Relaxed structures: Pm-3m LaZn(110) on Pca21 CoAsS(010)

3 cells of LaZn(110) on 2 of CoAsS(010), with [1-10] along [001]; the film is strained by +4.8% and −1.1% in the plane and −1.1% along its normal. The learned potential PET-MAD placed the film on the substrate, for up to three pairs of terminations. DFT then relaxed up to 6 Å on each side of the interface, with the rest of the substrate held and the rest of the film rigid, and the same atoms of each slab alone.

The interface (32 As, 32 Co, 15 La, 32 S and 15 Zn atoms), relaxed in r2SCAN+rVV10:
126
Lattice="5.5386 0 0 0 11.0879 0 0 0 46.08" pbc="T T F"
S 0.743 3.475 6.557
S 3.513 4.838 6.556
S 0.743 9.019 6.557
S 3.513 10.382 6.556
Co 2.736 2.874 7.235
Co 5.507 5.437 7.235
Co 2.736 8.418 7.235
Co 5.507 10.981 7.235
As 2.103 0.671 7.745
As 4.87 2.096 7.745
As 2.103 6.215 7.745
As 4.87 7.64 7.745
As 2.1 3.445 9.307
As 4.869 4.868 9.308
As 2.1 8.989 9.307
As 4.869 10.412 9.308
Co 2.765 0.044 10.007
Co 5.533 2.726 10.007
Co 2.765 5.588 10.007
Co 5.533 8.27 10.007
S 0.677 0.662 10.598
S 3.446 2.109 10.599
S 0.677 6.206 10.598
S 3.446 7.653 10.599
S 0.666 3.426 12.049
S 3.435 4.89 12.049
S 0.666 8.97 12.049
S 3.435 10.434 12.049
Co 2.772 2.801 12.66
Co 0.003 5.515 12.66
Co 2.772 8.345 12.66
Co 0.003 11.059 12.66
As 2.119 0.664 13.377
As 4.888 2.108 13.377
As 2.119 6.208 13.377
As 4.888 7.652 13.377
As 2.119 3.436 14.823
As 4.888 4.88 14.823
As 2.119 8.98 14.823
As 4.888 10.424 14.823
Co 2.772 0.029 15.541
Co 0.003 2.743 15.541
Co 2.772 5.573 15.541
Co 0.003 8.287 15.541
S 0.666 0.654 16.152
S 3.435 2.118 16.152
S 0.666 6.198 16.152
S 3.435 7.662 16.152
S 0.666 3.426 17.599
S 3.435 4.89 17.599
S 0.666 8.97 17.599
S 3.435 10.434 17.599
Co 2.772 2.801 18.21
Co 0.003 5.515 18.21
Co 2.772 8.345 18.21
Co 0.003 11.059 18.21
As 2.119 0.664 18.928
As 4.888 2.108 18.928
As 2.119 6.208 18.928
As 4.888 7.652 18.928
As 2.119 3.436 20.373
As 4.888 4.88 20.373
As 2.119 8.98 20.373
As 4.888 10.424 20.373
Co 2.772 0.029 21.091
Co 0.003 2.743 21.091
Co 2.772 5.573 21.091
Co 0.003 8.287 21.091
S 0.666 0.654 21.702
S 3.435 2.118 21.702
S 0.666 6.198 21.702
S 3.435 7.662 21.702
S 0.681 3.43 23.128
S 3.45 4.895 23.135
S 0.68 8.974 23.153
S 3.451 10.438 23.157
Co 2.777 2.809 23.744
Co 0.012 5.515 23.742
Co 2.785 8.357 23.774
Co 0.012 11.054 23.771
As 4.905 2.108 24.435
As 2.126 0.676 24.461
As 2.133 6.217 24.453
As 4.91 7.658 24.471
As 4.891 4.847 25.931
As 2.128 3.495 25.953
As 2.141 9.024 26.006
As 4.898 10.371 26.026
Co 0.024 2.764 26.602
Co 2.808 5.579 26.615
Co 2.836 0.108 26.653
Co 0.035 8.254 26.672
S 3.578 2.094 27.14
S 0.759 6.242 27.13
S 0.78 0.788 27.218
S 3.531 7.58 27.26
Zn 4.535 4.514 28.621
Zn 4.363 0.251 29.012
La 1.679 9.844 29.011
La 1.775 2.685 29.136
Zn 4.658 8.305 29.241
La 2.011 6.325 29.506
Zn 1.684 0.756 31.789
La 4.474 2.584 31.751
La 4.461 6.207 31.823
La 4.445 9.97 31.831
Zn 1.71 4.336 31.919
Zn 1.645 8.201 31.951
Zn 4.527 0.728 34.458
La 1.758 2.576 34.458
Zn 4.527 4.424 34.458
La 1.758 6.272 34.458
Zn 4.527 8.12 34.458
La 1.758 9.968 34.458
La 4.527 2.577 37.006
La 4.527 6.273 37.006
La 4.527 9.969 37.006
Zn 1.757 0.729 37.097
Zn 1.757 4.425 37.097
Zn 1.757 8.121 37.097
Zn 4.521 0.73 39.559
La 1.756 2.578 39.587
Zn 4.521 4.426 39.559
La 1.756 6.274 39.587
Zn 4.521 8.122 39.559
La 1.756 9.97 39.587

The strained slab of Pm-3m LaZn(110) alone (15 La and 15 Zn atoms), relaxed in r2SCAN+rVV10:
30
Lattice="5.5386 0 0 0 11.0879 0 0 0 24" pbc="T T F"
Zn 4.519 0.796 6.893
La 1.751 2.638 6.901
Zn 4.519 4.492 6.894
La 1.753 6.336 6.906
Zn 4.519 8.185 6.895
La 1.75 10.034 6.904
Zn 1.758 0.796 9.361
La 4.528 2.645 9.416
Zn 1.758 4.49 9.363
La 4.528 6.343 9.418
Zn 1.759 8.188 9.363
La 4.528 10.039 9.417
Zn 4.534 0.797 12.007
La 1.765 2.645 12.007
Zn 4.534 4.493 12.007
La 1.765 6.341 12.007
Zn 4.534 8.189 12.007
La 1.765 10.037 12.007
Zn 1.764 0.798 14.645
La 4.534 2.646 14.554
Zn 1.764 4.494 14.645
La 4.534 6.341 14.554
Zn 1.764 8.19 14.645
La 4.534 10.037 14.554
Zn 4.529 0.799 17.108
La 1.764 2.646 17.135
Zn 4.529 4.495 17.108
La 1.764 6.342 17.135
Zn 4.529 8.191 17.108
La 1.764 10.038 17.135
